Relaxed surfaces of Ag5GeO4 (P21/c)

Miller indices refer to the conventional cell with roughly a = 6.4 Å, b = 9.9 Å, c = 11.1 Å, beta = 123.7°. A slab's termination, or an adsorbate's site, needn't be the most stable one. Unless it was free, the lattice is the bulk crystal's, which may come from another functional.

A (010) slab (40 Ag, 8 Ge and 32 O atoms), relaxed in r2SCAN:
80
Lattice="6.4328 0 0 0.2606 9.1478 0 0 0 33.386" pbc="T T F"
O 6.376 0.748 7.419
O 1.519 3.186 7.526
O 4.987 3.319 7.64
Ge 6.459 2.384 8.015
Ag 5.55 5.32 7.953
Ag 1.955 8.676 8.103
Ag 4.854 8.729 8.065
Ag 3.176 1.924 8.395
O 6.541 7.094 8.59
Ag 2.083 4.923 8.658
O 6.411 2.361 9.823
Ag 3.533 7.215 9.893
Ag 4.509 3.824 10.164
Ge 0.241 6.859 10.353
Ag 4.802 0.828 10.472
Ag 2.047 0.446 10.627
O 1.726 5.943 10.654
Ag 1.627 3.254 10.835
O 5.227 6.01 10.903
O 0.338 8.39 11.235
O 3.36 3.665 12.184
Ag 4.6 8.149 12.61
O 1.925 1.251 12.78
O 4.846 1.271 12.878
Ag 5.212 5.116 13.014
Ag 1.561 5.274 12.973
Ge 3.36 2.195 13.173
Ag 0.208 2.764 13.345
Ag 1.116 8.282 13.342
O 3.389 6.565 13.574
O 3.312 2.549 14.9
Ag 5.4 0.803 15.084
Ag 6.457 6.377 15.19
Ge 3.317 6.952 15.296
Ag 5.096 3.894 15.467
Ag 1.471 4.059 15.454
O 1.829 7.894 15.531
Ag 1.789 1.096 15.649
O 4.762 7.85 15.745
O 3.249 5.469 16.264
O 6.335 0.895 17.122
O 1.415 3.276 17.641
Ag 5.136 5.669 17.737
O 4.915 3.32 17.855
Ag 2.01 8.468 17.919
Ag 4.817 8.633 17.932
Ge 6.403 2.378 18.09
Ag 3.11 1.803 18.196
Ag 2.314 5.377 18.302
O 0.226 7.122 18.486
O 6.476 1.991 19.812
Ag 4.202 3.708 20.044
Ag 3.555 7.338 20.042
Ge 0.274 6.769 20.213
Ag 1.865 0.542 20.372
Ag 4.647 0.701 20.413
O 1.76 5.844 20.509
O 5.271 5.825 20.606
Ag 1.254 3.575 20.776
O 0.274 8.239 21.202
O 3.424 3.816 22.151
O 1.88 1.436 22.483
Ag 4.973 7.828 22.551
O 4.812 1.369 22.732
Ag 5.393 5.019 22.759
Ag 1.716 5.402 22.914
Ge 3.327 2.285 23.033
Ag 1.423 8.398 23.222
Ag 0.186 2.641 23.493
O 3.325 6.935 23.563
Ag 5.169 0.349 24.728
O 3.195 2.52 24.796
Ag 6.523 6.498 24.991
Ag 5.041 4.103 25.283
Ag 1.507 4.155 25.321
Ag 2.203 0.746 25.433
Ge 3.373 6.958 25.371
O 1.901 7.893 25.746
O 4.866 7.759 25.86
O 3.289 5.322 25.967

A (10-2) slab (40 Ag, 8 Ge and 32 O atoms), relaxed in r2SCAN with the first 40 atoms held:
80
Lattice="9.8925 0 0 0 11.3351 0 0 0 23.6408" pbc="T T F"
O 3.558 3.655 9.782
O 1.389 9.322 9.782
Ag 1.207 4.218 10.003
Ag 3.739 9.886 10.003
Ag 4.017 1.378 10.361
Ge 8.771 1.834 10.418
Ag 0.929 7.045 10.361
Ge 6.068 7.502 10.418
Ag 5.779 3.675 10.519
Ag 9.059 9.342 10.519
Ag 8.656 5.274 10.623
Ag 6.183 10.942 10.623
O 0.615 2.074 10.657
O 4.331 7.742 10.657
Ag 1.428 0.033 10.959
Ag 3.519 5.7 10.959
O 8.354 0.247 11.056
O 6.484 5.915 11.056
O 7.819 3.07 11.249
O 7.02 8.738 11.249
O 2.074 4.406 12.391
O 2.873 10.073 12.391
O 3.408 1.561 12.585
O 1.538 7.229 12.585
Ag 6.374 1.776 12.682
Ag 8.465 7.443 12.682
Ag 1.237 2.202 13.018
O 9.277 5.402 12.984
Ag 3.71 7.869 13.018
O 5.562 11.069 12.984
Ag 4.113 3.801 13.122
Ag 0.833 9.469 13.122
Ge 1.121 5.642 13.223
Ge 3.825 11.309 13.223
Ag 8.963 0.431 13.28
Ag 5.875 6.098 13.28
Ag 8.685 3.258 13.638
Ag 6.153 8.925 13.638
O 6.335 3.821 13.859
O 8.504 9.489 13.859
O 2.904 2.416 7.291
O 2.042 8.083 7.291
O 3.402 5.359 7.492
O 1.544 11.027 7.492
O 5.565 3.474 7.789
O 9.274 9.141 7.789
Ag 3.629 0.301 7.854
Ag 0.882 1.966 7.922
Ag 1.317 5.969 7.854
Ag 4.064 7.633 7.922
Ge 3.801 3.741 7.985
Ge 1.146 9.409 7.985
Ag 8.986 4.23 8.133
Ag 6.313 5.438 8.065
Ag 5.853 9.898 8.133
Ag 8.526 11.105 8.065
Ag 6.093 1.378 8.409
Ag 8.746 7.045 8.409
O 8.492 1.912 8.641
O 6.347 7.58 8.641
O 1.4 5.563 15
O 3.546 11.231 15
Ag 1.147 0.43 15.232
Ag 3.8 6.098 15.232
Ag 0.906 3.246 15.507
Ag 4.04 8.913 15.507
Ag 3.58 2.038 15.576
Ag 1.367 7.705 15.576
Ge 6.092 3.735 15.656
Ag 9.01 5.51 15.719
Ge 8.747 9.402 15.656
Ag 5.828 11.178 15.719
Ag 8.575 1.507 15.787
Ag 6.263 7.175 15.787
O 4.328 4.002 15.852
O 0.619 9.67 15.852
O 6.49 2.117 16.149
O 8.349 7.784 16.149
O 6.989 5.06 16.35
O 7.85 10.728 16.35

A (011) slab (40 Ag, 8 Ge and 32 O atoms), relaxed in r2SCAN:
80
Lattice="6.4328 0 0 0.2606 13.4738 0 0 0 28.0046" pbc="T T F"
O 1.685 0.131 7.202
O 4.799 12.4 7.349
Ag 5.364 2.452 7.517
Ag 1.611 2.261 7.778
Ge 3.445 13.25 8.067
O 3.669 1.419 8.513
Ag 5.378 10.856 8.635
Ag 6.64 13.436 8.668
O 6.485 6.546 8.78
O 1.5 4.017 9.028
O 5.042 4.045 9.145
Ag 1.763 10.676 9.234
Ag 1.859 7.69 9.305
Ag 4.672 7.711 9.365
Ge 6.501 4.951 9.509
O 3.121 12.292 9.552
Ag 3.291 5.29 9.808
O 6.422 9.433 9.837
Ag 4.986 1.814 10.302
Ag 1.269 2.026 10.495
Ag 5.022 12.66 10.97
Ag 3.213 9.164 11.238
Ag 1.419 12.841 11.157
O 0.123 5.137 11.298
Ge 6.466 9.696 11.622
O 3.126 2.411 11.803
Ag 1.928 6.688 11.808
Ag 4.722 6.805 11.933
O 1.48 10.614 11.996
Ag 4.706 3.942 12.102
O 4.964 10.49 12.128
O 6.531 8.161 12.48
Ag 6.176 1.101 12.708
O 3.271 13.1 12.73
Ag 1.015 3.723 12.865
Ge 3.054 1.335 13.205
O 1.943 5.652 13.825
Ag 5.197 12.159 13.834
O 4.858 5.51 13.922
Ag 4.364 9.172 13.944
O 1.575 1.753 14.082
Ag 2.329 11.565 14.061
O 4.49 1.611 14.179
Ag 1.496 8.578 14.17
Ge 3.379 5.928 14.799
Ag 5.418 3.54 15.139
Ag 0.257 6.163 15.296
O 3.423 7.637 15.275
O 6.595 12.575 15.525
Ag 1.726 3.321 15.902
O 1.729 10.247 15.876
O 5.213 10.123 16.008
Ag 1.711 0.458 16.072
Ag 4.504 0.575 16.196
O 3.307 4.853 16.202
Ge 0.228 11.041 16.382
O 6.31 2.126 16.707
Ag 5.274 7.896 16.848
Ag 3.48 11.573 16.767
Ag 1.672 8.077 17.035
Ag 5.164 5.237 17.51
Ag 1.447 5.449 17.703
Ag 3.142 1.973 18.196
O 0.272 11.304 18.168
Ge 6.365 2.312 18.495
O 3.572 8.445 18.453
Ag 2.022 13.025 18.64
Ag 4.835 13.047 18.7
Ag 4.93 10.06 18.771
O 1.391 3.218 18.859
O 4.933 3.246 18.977
O 6.38 0.717 19.225
Ag 6.486 7.301 19.337
Ag 1.316 9.881 19.37
O 2.764 5.844 19.492
Ge 3.248 7.487 19.938
Ag 4.822 5.002 20.227
Ag 1.068 4.812 20.488
O 1.894 8.336 20.656
O 4.747 7.132 20.802

A (100) slab (40 Ag, 8 Ge and 32 O atoms), relaxed in r2SCAN:
80
Lattice="9.8925 0 0 0 11.0353 0 0 0 24.3022" pbc="T T F"
O 8.539 4.131 7.298
O 6.3 9.648 7.298
O 7.008 1.438 7.463
O 7.831 6.956 7.463
Ag 0.439 3.121 7.861
Ag 6.37 3.576 7.945
Ag 4.507 8.639 7.861
Ag 8.469 9.093 7.945
O 4.246 0.528 7.978
O 0.7 6.046 7.978
Ge 5.974 0.155 8.053
Ge 8.865 5.672 8.053
Ag 3.87 2.628 8.667
Ag 4.257 5.325 8.653
Ag 1.077 8.146 8.667
Ag 0.69 10.843 8.653
Ag 8.333 1.763 9.094
O 1.687 1.851 9.071
Ag 6.506 7.281 9.094
O 3.259 7.368 9.071
O 6.34 0.007 9.826
Ag 1.468 5.136 9.79
O 8.499 5.525 9.826
Ag 3.478 10.653 9.79
Ag 6.387 4.805 10.403
Ag 8.451 10.322 10.403
Ag 5.873 2.105 10.534
Ag 8.966 7.623 10.534
Ge 1.242 1.988 10.793
Ge 3.705 7.505 10.793
O 9.385 1.811 10.963
O 5.454 7.329 10.963
Ag 3.865 4.031 11.122
Ag 1.082 9.549 11.122
O 1.591 3.588 11.455
O 3.355 9.106 11.455
O 2.12 0.747 11.669
Ag 9.13 4.309 11.71
O 2.826 6.265 11.669
Ag 5.708 9.827 11.71
Ag 4.184 1.209 12.592
O 7.066 4.77 12.633
Ag 0.762 6.726 12.592
O 7.773 10.288 12.633
O 6.538 1.93 12.847
O 8.301 7.447 12.847
Ag 8.811 1.487 13.181
Ag 6.028 7.004 13.181
O 4.439 3.707 13.339
O 0.508 9.224 13.339
Ge 6.188 3.53 13.509
Ge 8.651 9.048 13.509
Ag 0.926 3.413 13.768
Ag 4.02 8.93 13.768
Ag 1.441 0.713 13.899
Ag 3.505 6.231 13.899
Ag 6.414 0.382 14.512
O 1.394 5.511 14.476
Ag 8.425 5.9 14.512
O 3.552 11.028 14.476
O 6.633 3.667 15.231
Ag 3.387 3.755 15.208
O 8.205 9.185 15.231
Ag 1.559 9.272 15.208
Ag 9.203 0.193 15.649
Ag 8.816 2.889 15.636
Ag 5.636 5.71 15.649
Ag 6.023 8.407 15.636
Ge 1.028 5.363 16.249
Ge 3.918 10.881 16.249
O 9.192 4.99 16.325
O 5.647 10.507 16.325
Ag 1.424 1.942 16.357
Ag 5.385 2.396 16.441
Ag 3.523 7.46 16.357
Ag 9.453 7.914 16.441
O 2.062 4.079 16.839
O 2.885 9.597 16.839
O 3.592 1.387 17.005
O 1.354 6.905 17.005
